Relaxed structures: amorphous SiO2/HfO2 with an oxide layer of 50% Li and 50% Pr

Each slab has the added oxide between SiO2 below and HfO2 above. Learned potentials melted, quenched and relaxed it. DFT then relaxed only its middle, for up to 12 steps.

A slab (Hf24Li4O104Pr4Si24), relaxed in r2SCAN:
160
Lattice="10.5 0 0 0 10.5 0 0 0 28" pbc="T T F"
O 1.223 1.496 5.101
O 0.797 4.043 5.093
O 8.543 4.627 5.069
O 10.306 6.548 5.091
O 5.775 4.204 5.33
O 3.434 2.932 5.385
O 0.224 9.252 5.429
Si 10.056 5 5.574
Si 1.808 2.898 5.71
Si 1.114 0.074 5.882
Si 7.151 4.893 5.894
O 6.842 6.506 5.926
O 2.092 7.518 5.922
O 2.669 10.062 5.935
Si 0.482 7.724 5.974
O 4.549 8.046 6.231
Si 4.738 3.371 6.288
Si 3.081 8.616 6.569
Si 5.918 7.465 6.863
O 5.706 2.26 7.058
O 10.038 4.964 7.205
O 0.391 0.531 7.25
O 1.788 3.089 7.347
O 7.397 4.171 7.34
O 6.677 8.809 7.344
O 8.363 1.619 7.435
O 4.088 4.281 7.484
O 0.072 7.45 7.549
Si 7.131 2.637 7.825
Si 9.507 0.617 8.057
O 2.691 8.867 8.135
Si 2.647 4.184 8.219
O 1.87 5.605 8.209
Si 0.286 5.98 8.23
O 5.611 6.534 8.155
O 8.942 9.605 8.162
Li 4.258 1.444 8.677
Si 7.537 9.067 8.69
O 6.998 2.558 9.411
O 9.875 1.275 9.489
O 10.13 5.864 9.647
O 7.365 7.724 9.612
Si 3.384 9.157 9.618
O 3.741 0.183 9.735
Si 5.813 7.1 9.65
O 7.111 10.244 9.73
O 2.441 3.714 9.752
O 4.792 8.307 9.771
O 4.61 2.753 10.12
Si 6.075 2.49 10.718
O 5.731 6.044 10.831
Si 9.735 1.972 10.945
O 9.645 3.587 10.921
O 2.504 8.626 10.885
Si 3.304 3.243 11.034
Si 9.834 5.225 11.125
Si 7.268 0.149 11.302
Li 8.054 7.702 11.405
O 5.912 1.067 11.524
O 8.255 1.456 11.528
Li 4.031 0.512 11.611
O 8.597 6.028 11.68
O 6.431 3.664 11.763
O 3.907 4.505 11.899
O 0.771 5.42 11.914
O 0.212 1.331 11.997
O 2.8 2.082 11.962
Si 5.472 4.997 12.04
O 7.581 9.466 12.308
Si 2.795 8.785 12.521
O 4.269 9.357 12.867
O 2.541 7.22 13.094
O 1.678 9.814 13.1
Si 1.139 6.333 13.212
O 5.743 5.41 13.53
Li 8.414 6.43 13.544
Hf 1.486 1.378 13.584
O 10.394 7.22 13.606
Pr 7.647 2.796 13.925
O 8.818 4.754 14.003
Pr 9.759 9.349 14.103
O 10.461 2.651 14.371
O 1.505 5.292 14.441
O 5.633 1.774 14.535
Pr 6.033 9.507 14.631
O 2.987 2.082 14.678
O 7.869 7.967 14.773
Pr 3.874 5.514 14.908
O 8.309 0.685 14.973
O 0.636 0.402 15.155
Hf 10.214 4.505 15.265
O 4.928 7.542 15.415
Si 4.358 1.969 15.519
Hf 9.794 1.56 16.072
O 8.42 3.394 16.142
O 4.405 3.423 16.331
O 4.408 0.698 16.535
O 9.795 8.932 16.463
O 9.806 5.944 16.594
Hf 8.322 7.457 16.714
O 0.402 3.28 16.969
O 6.919 5.987 17.234
O 6.802 8.883 17.184
O 3.867 5.79 17.259
Hf 5.106 7.426 17.33
O 3.811 8.776 17.632
O 10.473 0.886 17.813
O 7.338 1.956 17.944
Hf 7.468 4.019 17.892
O 1.304 7.45 18.137
Hf 3.751 4.025 18.207
O 2.738 2.117 18.337
Hf 0.14 9.085 18.27
Hf 3.628 0.097 18.355
Hf 7.22 0.121 18.494
Hf 0.16 5.982 18.496
O 9.276 7.438 18.608
Hf 0.811 2.439 18.717
O 5.569 4.118 18.916
O 9.101 4.349 18.96
O 1.787 4.46 18.979
O 1.858 9.984 19.038
O 8.916 9.89 19.092
O 5.427 10.159 19.104
O 0.218 0.689 20.657
O 3.725 0.685 20.652
O 7.23 0.685 20.652
O 0.228 5.941 20.666
O 3.734 5.94 20.658
O 7.229 5.938 20.661
O 3.729 3.412 20.843
O 0.225 3.415 20.855
O 7.228 3.411 20.852
O 0.224 8.66 20.858
O 3.724 8.66 20.851
O 7.228 8.658 20.853
Hf 1.979 4.531 21.142
Hf 5.479 4.529 21.14
Hf 8.976 4.53 21.148
Hf 1.974 9.777 21.141
Hf 5.477 9.774 21.135
Hf 8.974 9.778 21.142
Hf 0.224 1.942 22.242
Hf 3.727 1.942 22.234
Hf 7.225 1.938 22.238
Hf 3.727 7.191 22.244
Hf 7.226 7.19 22.248
Hf 0.226 7.194 22.251
O 5.477 0.646 22.604
O 8.972 0.647 22.615
O 1.974 0.65 22.608
O 1.985 5.899 22.616
O 5.477 5.896 22.617
O 8.975 5.898 22.623
O 1.979 3.091 22.664
O 5.473 3.088 22.665
O 8.974 3.089 22.672
O 1.976 8.342 22.672
O 5.476 8.34 22.668
O 8.974 8.341 22.676

A slab (Hf24Li4O104Pr4Si24), relaxed in r2SCAN:
160
Lattice="10.5 0 0 0 10.5 0 0 0 28" pbc="T T F"
O 4.267 8.167 5.048
O 5.078 5.465 5.101
O 4.216 2.88 5.176
O 3.462 0.288 5.291
O 9.48 2.924 5.488
O 6.843 3.628 5.54
O 1.594 2.156 5.57
Si 5.203 6.975 5.727
O 1.657 8.867 5.687
Si 3.172 1.799 5.847
Si 5.261 3.991 5.801
O 6.788 7.422 5.829
Si 3.259 9.254 5.798
O 10.28 0.239 5.923
O 8.656 5.58 6.011
Si 0.085 1.847 6.119
Si 8.335 3.964 6.115
O 9.494 8.159 6.059
Si 0.212 9.227 6.41
Si 8.275 7.118 6.491
O 4.516 6.729 7.167
O 4.916 3.97 7.414
O 3.715 9.208 7.369
O 3.427 1.845 7.458
O 0.013 2.103 7.721
O 8.313 3.641 7.695
O 0.502 9.185 8.029
O 8.092 7.309 8.111
Si 3.869 7.798 8.166
Si 4.4 2.756 8.387
Si 9.313 2.744 8.589
O 2.362 7.375 8.594
O 5.733 1.923 8.782
O 8.376 1.492 9.052
Si 1.04 8.154 9.161
O 6.478 10.148 9.296
O 4.992 7.97 9.359
Si 6.892 1.169 9.597
O 3.511 3.26 9.65
Si 8.596 7.157 9.625
O 10.228 7.291 9.656
O 9.838 3.53 9.918
Si 6.144 8.836 10.151
O 2.416 0.887 10.277
O 8.06 5.78 10.305
O 7.706 8.28 10.415
O 1.733 8.852 10.4
Si 2.813 2.355 10.85
O 6.954 1.502 11.197
Si 1.948 10.172 11.261
O 1.417 3.014 11.403
Li 4.729 5.287 11.418
Si 10.354 3.399 11.453
O 5.554 9.205 11.606
Si 7.265 5.72 11.745
O 6.013 6.772 11.837
O 0.531 10.451 11.938
O 3.874 2.236 12.009
O 6.53 4.339 11.99
O 9.399 2.276 12.229
O 3.085 9.896 12.373
Si 7.915 1.506 12.499
O 10.354 4.679 12.47
O 8.37 6.366 12.793
Si 5.694 8.093 12.817
O 8.511 0.058 12.924
O 3.647 5.123 12.931
Li 8.332 8.65 12.862
O 1.811 7.211 13.317
Pr 5.097 3.126 13.559
Si 9.381 5.403 13.636
O 4.36 7.641 13.581
Hf 10.368 0.591 13.664
Si 3.223 6.489 13.652
O 7.13 1.943 13.839
O 6.779 8.609 13.828
Si 3.106 10.491 13.874
O 1.904 1.092 13.968
Li 6.427 10.447 14.209
O 8.619 4.261 14.395
O 4.539 0.353 14.508
O 10.307 6.23 14.687
Pr 1.402 3.951 14.959
O 2.477 9.382 14.952
O 10.395 2.036 15.088
O 10.273 9.611 15.113
Hf 1.26 7.767 15.192
O 3.518 3.084 15.259
O 2.886 6.154 15.255
Li 1.322 0.519 15.702
Pr 8.535 2.824 16.168
O 7.924 0.53 16.793
Pr 4.044 9.713 16.839
O 10.268 4.438 16.862
O 10.432 7.677 16.893
O 2.4 1.055 17.004
O 7.584 4.824 16.956
O 5.099 7.617 16.952
O 2.422 7.807 17.01
O 7.896 7.81 17.017
Hf 9.099 9.406 16.985
Hf 3.704 2.697 17.178
O 2.335 4.392 17.152
Hf 9.153 6.088 17.349
O 5.233 1.425 17.42
O 4.933 4.291 17.425
Hf 3.835 6.121 17.421
O 0.144 9.827 18.196
Hf 6.784 0.726 18.536
Hf 6.459 7.851 18.529
O 0.064 2.443 18.551
Hf 0.992 4.238 18.613
Hf 6.546 4.56 18.616
Hf 1.249 7.902 18.614
Hf 1.326 0.912 18.687
O 5.527 9.62 18.655
O 7.465 2.668 18.895
O 0.057 6.091 18.853
O 5.32 6.194 18.957
O 8.051 9.574 18.991
O 2.671 2.646 19.076
O 7.913 6.144 19.069
O 2.632 6.264 19.05
O 2.549 9.601 19.07
O 1.478 0.887 20.712
O 6.728 0.884 20.713
O 1.478 4.385 20.714
O 6.725 4.386 20.714
O 1.478 7.886 20.711
O 6.728 7.882 20.711
O 4.006 0.886 20.913
O 9.258 0.883 20.912
O 4.006 4.388 20.912
O 9.256 4.38 20.913
O 4.007 7.886 20.91
O 9.256 7.883 20.91
Hf 2.895 2.637 21.197
Hf 8.145 2.631 21.198
Hf 2.894 6.138 21.197
Hf 8.145 6.132 21.197
Hf 2.895 9.635 21.197
Hf 8.146 9.634 21.197
Hf 0.234 0.881 22.3
Hf 5.481 0.884 22.299
Hf 0.232 4.38 22.299
Hf 5.48 4.386 22.3
Hf 0.231 7.882 22.298
Hf 5.483 7.884 22.298
O 1.529 2.633 22.67
O 4.335 2.638 22.725
O 6.776 2.633 22.669
O 9.588 2.631 22.724
O 1.529 6.136 22.671
O 4.338 6.138 22.724
O 6.78 6.137 22.671
O 9.589 6.132 22.722
O 1.529 9.633 22.67
O 4.337 9.634 22.724
O 6.778 9.637 22.668
O 9.588 9.632 22.724

A slab (Hf24Li4O104Pr4Si24), relaxed in r2SCAN:
160
Lattice="10.5 0 0 0 10.5 0 0 0 28" pbc="T T F"
O 6.141 0.869 5.031
O 5.346 5.989 5.209
O 4.824 8.987 5.152
O 8.602 1.873 5.318
O 6.362 3.542 5.257
O 3.577 0.885 5.651
Si 7.016 2.098 5.657
Si 4.957 0.007 5.759
O 0.947 1.643 5.792
O 10.083 3.88 5.78
O 9.335 6.486 5.842
Si 5.143 7.518 5.819
O 1.465 5.712 5.885
Si 9.977 2.309 6.126
Si 5.979 4.816 6.187
Si 10.425 5.354 6.337
O 6.708 7.78 6.299
O 1.809 9.721 6.443
Si 2.174 0.802 6.472
Si 7.979 6.825 6.717
O 3.753 7.246 6.682
O 7.331 5.355 6.906
Si 2.366 6.455 7.036
O 6.782 2.084 7.27
O 5.356 10.391 7.356
O 5.014 4.557 7.468
O 1.222 7.476 7.581
O 9.706 1.882 7.673
Si 1.21 9.049 7.791
O 10.347 5.186 7.952
O 8.545 7.534 8.037
Si 6.513 0.741 8.127
O 2.41 1.189 8.068
O 10.334 9.829 8.066
O 7.905 10.429 8.146
O 2.702 5.34 8.163
Si 9.359 0.531 8.507
Si 4.13 4.897 8.784
Si 9.543 6.278 8.954
Li 7.719 8.723 9.216
O 1.95 9.454 9.199
O 4.909 6.205 9.38
Si 2.657 0.425 9.489
O 6.158 0.855 9.688
O 3.931 3.71 9.825
O 8.456 5.577 9.912
O 0.059 7.135 9.851
O 9.329 0.872 10.047
O 5.979 8.622 10.055
O 3.95 10.182 10.105
O 2.425 1.632 10.515
Si 5.314 7.159 10.641
Si 5.475 10.125 10.573
Li 2.591 8.369 10.912
Si 3.378 2.831 11.112
O 0.004 3.008 11.073
Si 9.769 1.568 11.51
Si 8.037 5.923 11.511
O 6.511 6.476 11.455
Si 0.117 7.061 11.532
O 4.048 7.384 11.563
Li 6.696 1.971 11.713
O 0.58 5.534 11.846
O 4.636 2.287 11.907
O 9.023 7.182 11.897
O 2.417 3.781 12.035
O 1.148 8.149 12.02
Si 0.755 3.952 12.145
O 5.764 10.405 12.078
O 0.303 0.569 12.173
O 8.441 1.903 12.342
O 8.113 4.715 12.494
Hf 4.792 0.92 13.601
O 0.324 3.51 13.631
Pr 3.711 6.247 13.776
Pr 1.083 9.803 13.854
O 2.886 1.132 14.084
O 6.164 2.184 14.264
Pr 8.474 3.387 14.274
O 3.226 8.463 14.371
O 10.432 7.838 14.585
O 5.46 9.919 14.681
O 1.762 5.769 14.861
O 4.091 4.118 14.963
O 9.714 0.086 15.15
Pr 2.02 3.128 15.236
O 5.365 7.27 15.219
Si 4.57 8.728 15.27
Li 8.865 8.796 15.265
Si 0.477 6.586 15.41
O 6.743 4.717 15.458
O 9.787 5.472 15.721
Hf 5.489 3.117 15.894
O 4.268 1.692 16.692
O 0.373 2.292 16.713
O 7.757 2.361 16.688
Hf 6.23 6.024 16.826
O 4.17 9.142 16.782
Hf 9.366 0.795 16.903
O 0.66 7.189 16.994
O 7.728 7.383 17.003
O 4.222 6.368 17.333
O 7.927 10.098 17.517
O 2.36 4.042 17.702
Hf 9.392 5.981 17.66
O 5.393 4.161 17.797
O 0.118 10.084 17.916
O 7.721 4.943 18.044
Hf 4.198 0.701 18.381
Hf 4.166 8.126 18.526
Hf 0.806 2.923 18.55
Hf 7.499 3.006 18.555
O 10.37 4.636 18.604
Hf 3.727 4.97 18.633
Hf 0.914 8.52 18.583
Hf 7.421 8.639 18.621
O 2.696 9.528 18.763
O 5.587 9.622 18.83
O 9.33 2.021 18.982
O 5.962 7.053 19.041
O 2.528 1.756 19.101
O 5.892 1.817 19.081
O 2.568 6.827 19.147
O 9.448 7.514 19.063
O 0.695 3.125 20.727
O 4.189 3.127 20.726
O 7.696 3.124 20.724
O 0.694 8.374 20.723
O 4.189 8.377 20.722
O 7.696 8.375 20.72
O 0.698 0.598 20.917
O 4.197 0.602 20.916
O 7.698 0.6 20.918
O 0.699 5.847 20.918
O 7.699 5.849 20.912
O 4.196 5.851 20.917
Hf 2.446 1.719 21.21
Hf 5.948 1.717 21.208
Hf 9.449 1.716 21.21
Hf 2.447 6.968 21.209
Hf 5.949 6.966 21.204
Hf 9.449 6.966 21.205
Hf 0.698 4.381 22.311
Hf 4.197 4.384 22.309
Hf 7.699 4.383 22.305
Hf 0.697 9.63 22.307
Hf 4.196 9.633 22.307
Hf 7.698 9.629 22.305
O 2.448 0.283 22.736
O 5.947 0.281 22.735
O 9.448 0.279 22.737
O 2.446 3.091 22.682
O 5.946 3.092 22.677
O 9.448 3.089 22.68
O 2.449 5.534 22.738
O 5.95 5.532 22.732
O 9.446 5.532 22.734
O 2.444 8.341 22.678
O 5.947 8.34 22.672
O 9.446 8.338 22.675

A slab (Hf24Li4O104Pr4Si24), relaxed in r2SCAN:
160
Lattice="10.5 0 0 0 10.5 0 0 0 29" pbc="T T F"
O 1.266 4.502 5.484
O 0.423 7.21 5.593
O 9.204 5.132 5.661
O 2.024 1.841 5.81
O 6.231 4.824 5.849
O 7.524 7.031 5.918
O 1.295 9.807 5.877
Si 0.225 5.643 6.049
O 9.134 9.117 6.032
O 6.347 9.361 5.999
O 3.734 3.728 6.193
Si 2.143 3.384 6.313
Si 7.704 5.474 6.256
Si 0.193 8.676 6.317
O 3.873 10.435 6.401
Si 2.305 0.413 6.543
Si 7.675 8.526 6.479
Si 4.957 4.532 6.878
Si 5.14 9.681 7.074
O 4.251 5.845 7.516
O 0.579 5.734 7.643
O 7.866 5.01 7.804
O 4.654 8.32 7.814
O 1.551 3.405 7.855
O 0.396 8.59 7.909
O 2.048 0.667 8.127
O 5.615 3.677 8.094
O 7.579 8.41 8.105
O 5.914 10.472 8.276
O 7.849 2.363 8.544
Si 7.139 3.821 8.624
Si 4.088 7.032 8.603
Si 1.022 4.642 8.767
O 2.556 7.418 8.954
Si 7.001 9.549 9.099
Si 1.189 8.236 9.257
O 8.147 0.025 9.671
Si 2.263 0.416 9.693
O 10.313 4.749 9.828
O 2.318 4.862 9.814
O 3.835 0.311 10.025
Si 7.768 1.587 10.041
O 4.829 6.718 9.978
O 7.217 4.373 10.141
O 0.024 7.432 10.147
O 1.483 9.545 10.14
O 6.251 8.884 10.338
O 6.15 1.669 10.456
O 1.599 1.537 10.616
Si 10.36 5.974 10.925
Si 5.738 7.532 11.035
Si 4.814 1.061 11.098
O 8.651 2.06 11.259
O 7.022 6.678 11.368
Si 2.37 4.946 11.486
Si 7.51 5.161 11.523
Li 10.156 8.979 11.525
O 3.855 2.209 11.798
O 9.108 5.529 11.841
O 1.191 6.036 11.856
Si 2.211 2.127 12.003
O 1.654 3.608 12.094
O 5.218 0.043 12.242
O 3.659 5.267 12.34
O 4.993 7.919 12.404
O 6.87 4.353 12.723
Li 5.019 3.741 12.784
O 10.044 8.08 13.069
O 1.761 1.269 13.274
Si 4.998 9.311 13.258
Pr 8.329 2.589 13.494
Li 9.749 6.164 13.797
O 3.554 9.306 13.926
O 10.074 0.072 14.086
O 6.014 2.323 14.192
O 6.196 9.503 14.323
Pr 2.785 6.665 14.396
Si 10.244 8.921 14.406
Si 0.671 1.226 14.524
O 10.445 2.652 14.669
O 8.685 4.676 14.784
O 0.883 5.574 15.01
O 1.233 8.703 15.045
Hf 6.143 0.706 15.359
O 9.16 8.43 15.528
O 4.542 5.601 15.561
Pr 6.555 4.288 15.734
O 7.84 1.612 15.81
Hf 2.813 9.842 15.783
O 1.429 0.863 15.865
O 4.247 0.913 15.922
Hf 10.271 4.302 16.02
O 3.579 8.036 16.323
O 8.601 3.61 17.273
Hf 9.236 7.637 17.309
O 9.703 5.789 17.44
Hf 4.491 6.562 17.389
O 6.278 0.227 17.512
O 6.332 5.653 17.598
Li 1.082 1.592 17.801
O 5.883 2.855 17.82
O 2.911 10.303 17.76
O 9.677 0.894 17.878
Hf 7.893 1.763 17.914
O 0.697 3.66 17.894
O 2.675 6.074 17.947
Hf 4.302 1.306 17.99
O 0.219 8.485 18.243
O 3.066 2.69 18.478
O 8.007 8.556 18.535
O 4.888 8.096 18.753
Hf 9.546 4.404 19.08
Hf 2.433 4.475 19.091
Hf 6.377 4.389 19.21
Pr 2.461 8.632 19.176
Hf 6.256 9.476 19.198
Hf 9.723 9.987 19.235
O 7.991 3.028 19.54
O 4.473 5.166 19.576
O 4.706 0.313 19.695
O 7.853 0.336 19.712
O 7.976 5.598 19.699
O 0.992 0.123 19.772
O 0.792 5.423 19.788
O 2.697 4.278 21.342
O 6.2 4.27 21.345
O 9.697 4.274 21.342
O 2.692 9.524 21.341
O 6.198 9.521 21.347
O 9.688 9.524 21.345
O 2.697 1.549 21.543
O 9.695 1.549 21.546
O 2.695 6.801 21.527
O 6.194 6.795 21.535
O 9.692 6.798 21.532
O 6.197 1.545 21.55
Hf 0.944 0.434 21.831
Hf 4.445 0.434 21.837
Hf 7.946 0.432 21.838
Hf 0.943 5.683 21.82
Hf 4.443 5.681 21.825
Hf 7.944 5.679 21.825
Hf 2.697 3.02 22.928
Hf 6.199 3.017 22.932
Hf 9.699 3.02 22.93
Hf 2.693 8.265 22.921
Hf 6.195 8.262 22.925
Hf 9.693 8.263 22.924
O 0.946 4.309 23.293
O 4.444 4.308 23.297
O 7.949 4.307 23.3
O 0.945 7.113 23.347
O 0.94 9.554 23.296
O 4.44 9.553 23.299
O 7.942 9.551 23.305
O 0.948 1.868 23.359
O 4.446 1.868 23.364
O 7.948 1.866 23.366
O 4.441 7.113 23.351
O 7.944 7.111 23.352

A slab (Hf24Li4O104Pr4Si24), relaxed in r2SCAN:
160
Lattice="10.5 0 0 0 10.5 0 0 0 29" pbc="T T F"
O 4.432 2.27 5.453
O 1.666 3.479 5.57
O 6.175 0.134 5.738
O 9.395 3.806 5.797
O 7.003 2.709 5.871
O 8.606 9.774 6.122
Si 5.783 1.675 6.18
Si 3.135 2.977 6.186
O 7.207 5.324 6.413
O 6.801 7.912 6.395
O 0.163 8.031 6.445
Si 0.353 3.848 6.521
Si 7.929 3.869 6.524
Si 7.053 9.508 6.564
O 0.58 0.2 6.678
O 3.737 4.37 6.751
O 2.503 6.864 6.898
Si 10.016 9.482 6.861
O 0.433 5.36 7.138
O 2.725 1.775 7.191
Si 6.63 6.561 7.3
Si 0.928 6.899 7.351
Si 3.577 5.791 7.497
O 5.041 6.431 7.589
Si 1.262 1.297 7.681
O 0.365 2.667 7.668
O 5.627 1.62 7.814
O 8.175 3.65 8.11
O 6.676 9.743 8.137
O 9.646 9.429 8.43
O 7.392 6.573 8.745
Si 6.426 0.661 8.872
O 2.892 5.455 8.928
O 0.65 7.372 8.906
O 1.536 0.612 9.11
O 7.923 1.244 9.135
Si 8.446 2.771 9.448
O 9.988 2.56 10.031
Si 9.563 9.228 10.047
O 5.199 4.823 10.074
Si 7.957 6.879 10.17
O 5.678 0.467 10.278
Si 0.47 1.248 10.325
O 9.364 6.103 10.318
Si 3.647 5.379 10.44
Si 0.348 6.795 10.372
O 8.119 8.494 10.436
O 7.587 3.602 10.543
O 9.872 0.147 10.718
O 3.813 6.943 10.892
O 0.007 8.269 10.974
Si 6.456 4.653 11.077
O 1.304 5.863 11.164
O 7.053 6.194 11.314
O 1.375 1.694 11.586
O 3.311 4.395 11.691
Si 5.205 0.126 11.795
O 4.729 9.099 11.928
O 3.962 1.16 12.065
Si 3.658 7.902 12.177
O 2.215 8.571 12.417
O 6.13 4.168 12.562
Si 2.51 1.404 12.753
Pr 0.819 4.276 12.832
O 6.379 0.354 12.867
Pr 8.837 7.603 13.235
O 10.373 9.3 13.422
Hf 4.395 3.7 13.465
O 3.956 7.104 13.541
O 2.571 2.764 13.586
O 9.445 5.407 13.557
Si 1.412 9.249 13.683
O 2.094 0.252 13.766
Li 7.708 4.539 13.83
Si 6.973 0.167 14.39
O 1.861 5.647 14.546
O 7.723 9.271 14.491
O 5.185 2.367 14.552
O 7.958 1.419 14.75
O 10.335 3.088 14.773
Si 3.302 6.308 14.83
O 7.055 6.894 14.818
O 4.41 5.043 14.917
O 1.848 8.671 15.151
O 9.701 7.491 15.455
O 6.992 4.213 15.588
O 5.922 0.188 15.662
Hf 9.867 1.554 15.936
Pr 10.101 5.209 15.931
Hf 6.492 2.377 16.041
O 3.881 7.066 16.141
Hf 6.019 5.915 16.159
Hf 8.027 8.235 16.305
O 9.704 10.068 16.29
Pr 3.959 9.403 16.442
Hf 0.532 8.61 16.823
O 1.007 1.878 17.059
O 8.015 6.177 17.08
O 6.093 7.948 17.098
O 8.459 2.271 17.212
O 1.077 6.645 17.288
O 5.374 2.769 17.621
O 1.954 9.555 17.767
O 9.137 8.274 18.08
O 5.273 5.537 18.164
O 9.853 4.568 18.439
O 2.325 4.162 18.669
O 4.566 9.384 18.684
Hf 1.758 2.316 18.805
Hf 5.248 7.521 18.919
Hf 1.709 5.978 19.043
Hf 8.714 6.252 18.96
Hf 8.719 2.958 19.077
Hf 5.564 3.791 19.25
O 7.401 4.521 19.292
Li 5.122 0.597 19.377
Li 2.753 9.719 19.453
O 3.492 1.702 19.593
O 3.355 6.995 19.596
O 10.442 2.009 19.654
O 6.915 2.066 19.662
O 0.026 6.874 19.73
O 7.06 7.281 19.697
Li 8.851 9.304 19.769
O 1.747 0.356 21.268
O 5.249 0.36 21.268
O 8.755 0.355 21.269
O 1.746 5.605 21.269
O 5.245 5.608 21.267
O 8.755 5.607 21.269
O 1.747 2.884 21.464
O 5.243 2.887 21.461
O 8.744 2.884 21.466
O 1.743 8.134 21.468
O 5.243 8.135 21.465
O 8.741 8.133 21.467
Hf 3.494 1.772 21.752
Hf 6.993 1.774 21.753
Hf 10.495 1.771 21.752
Hf 3.492 7.023 21.753
Hf 6.991 7.022 21.755
Hf 10.492 7.021 21.755
Hf 1.746 4.357 22.853
Hf 5.244 4.358 22.852
Hf 8.747 4.357 22.853
Hf 1.744 9.608 22.854
Hf 5.244 9.609 22.853
Hf 8.744 9.607 22.854
O 3.494 0.403 23.224
O 6.996 0.402 23.223
O 10.496 0.401 23.226
O 3.494 5.653 23.226
O 6.995 5.652 23.224
O 10.497 5.652 23.228
O 3.496 3.212 23.278
O 6.992 3.213 23.277
O 10.496 3.211 23.276
O 3.495 8.463 23.279
O 6.99 8.461 23.281
O 10.492 8.461 23.278

A slab (Hf24Li4O104Pr4Si24), relaxed in r2SCAN:
160
Lattice="10.5 0 0 0 10.5 0 0 0 29" pbc="T T F"
O 7.487 4.775 5.485
O 4.785 4.361 5.595
O 6.222 2.207 5.758
O 9.976 4.324 5.919
O 2.153 3.563 5.955
Si 6.265 3.812 6.044
O 9.567 6.902 5.951
O 0.274 1.742 6.244
Si 8.825 5.439 6.248
O 1.538 8.068 6.171
O 9.984 9.557 6.34
O 6.051 10.086 6.317
O 8.296 1.01 6.411
Si 0.625 3.317 6.489
Si 3.409 4.463 6.478
O 2.889 5.972 6.499
O 4.306 8.141 6.574
Si 6.728 1.001 6.741
Si 10.488 8.053 6.689
Si 9.77 0.587 6.832
Si 2.859 7.511 6.939
Si 5.507 8.925 7.321
O 6.395 3.799 7.664
O 8.242 5.737 7.735
O 6.797 7.999 7.759
O 0.604 3.731 8.043
O 3.838 4.085 8.012
O 0.049 7.833 8.34
O 9.853 0.628 8.439
O 6.477 1.127 8.369
O 2.609 7.785 8.523
Si 7.15 6.618 8.552
O 4.895 9.647 8.639
Si 5.287 4.387 8.674
O 5.663 5.964 8.74
Si 1.271 8.072 9.422
Si 5.775 0.225 9.521
Si 0.735 3.324 9.61
Si 0.05 0.312 9.848
O 1.191 9.7 9.761
O 7.869 6.813 9.959
O 0.665 1.778 10.199
O 2.161 3.869 10.155
O 5.421 3.95 10.199
O 10.025 4.071 10.38
O 6.909 9.903 10.359
O 5.03 1.208 10.581
O 1.186 7.224 10.748
O 9.458 10.351 11.047
Si 7.887 6.631 11.542
Si 7.986 9.726 11.539
Si 2.588 4.003 11.704
Si 5.401 4.654 11.675
O 3.816 5.1 11.905
O 6.461 5.86 11.938
Si 4.837 1.953 12.023
Si 9.968 4.357 11.977
O 3.329 2.603 12.134
O 9.148 5.778 12.097
O 8.029 8.176 12.053
O 1.143 4.47 12.43
O 5.769 3.273 12.486
O 9.193 3.249 12.822
O 7.649 0.138 12.853
O 3.233 9.073 12.893
Pr 1.627 7.177 13.035
O 5.119 0.905 13.197
O 1.829 0.878 13.357
Pr 10.141 1.095 13.522
Li 4.565 7.943 13.508
Si 6.342 0.076 13.982
Si 2.525 10.03 13.962
Li 3.211 1.976 14.339
O 5.974 9.065 14.251
O 10.01 7.162 14.395
O 1.242 9.075 14.382
O 3.318 6.734 14.47
Li 8.218 6.778 14.944
O 10.322 2.92 15.123
Pr 7.932 3.332 15.128
O 2.543 3.538 15.13
O 6.81 1.008 15.209
O 3.273 0.083 15.306
O 7.067 5.379 15.325
O 9.859 10.491 15.46
Hf 10.394 8.487 15.734
Li 5.06 8.579 15.76
Si 1.21 3.153 15.892
Pr 3.22 5.76 16.461
O 1.407 1.849 16.913
O 1.03 7.137 16.893
O 5.169 7.101 16.904
O 8.765 7.261 16.91
O 8.336 1.903 17.108
O 1.036 4.355 17.056
O 5.095 4.391 17.142
O 4.841 1.704 17.189
O 1.242 9.73 17.235
O 4.952 9.701 17.244
O 8.514 4.547 17.256
Hf 6.599 5.721 17.303
O 8.334 9.837 17.329
Hf 3.222 0.442 17.373
Hf 6.609 0.599 17.469
Hf 10.032 0.575 17.497
Hf 10.098 5.852 17.677
O 3.136 7.269 18.577
Hf 4.836 3.147 18.701
Hf 4.93 8.27 18.685
Hf 1.474 3.151 18.831
Hf 8.367 3.165 18.781
O 6.76 7.205 18.828
Hf 1.471 8.359 18.753
Hf 8.378 8.434 18.771
O 3.05 1.906 18.872
O 6.634 1.992 18.948
O 10.175 2.055 18.892
O 10.163 7.254 19.102
O 3.128 9.75 19.125
O 3.095 4.422 19.151
O 6.678 4.519 19.156
O 6.624 9.764 19.189
O 10.097 9.829 19.185
O 10.17 4.557 19.255
O 1.39 3.368 20.857
O 4.893 3.364 20.855
O 8.387 3.366 20.854
O 1.395 8.617 20.861
O 4.888 8.616 20.855
O 8.389 8.615 20.857
O 4.891 5.893 21.049
O 1.39 0.645 21.053
O 4.888 0.644 21.054
O 8.39 0.642 21.051
O 1.391 5.896 21.051
O 8.391 5.894 21.052
Hf 3.14 4.781 21.337
Hf 6.639 4.781 21.338
Hf 10.14 4.783 21.339
Hf 3.139 10.03 21.343
Hf 6.638 10.031 21.339
Hf 10.14 10.032 21.342
Hf 1.39 2.118 22.441
Hf 4.889 2.118 22.442
Hf 8.389 2.119 22.439
Hf 1.392 7.367 22.443
Hf 4.891 7.368 22.439
Hf 8.39 7.368 22.442
O 3.141 3.413 22.813
O 6.64 3.415 22.815
O 10.137 3.415 22.812
O 3.143 8.663 22.819
O 6.637 8.664 22.814
O 10.139 8.664 22.817
O 3.138 0.972 22.868
O 6.64 0.973 22.864
O 10.139 0.973 22.866
O 3.142 6.22 22.864
O 6.641 6.222 22.863
O 10.141 6.222 22.866
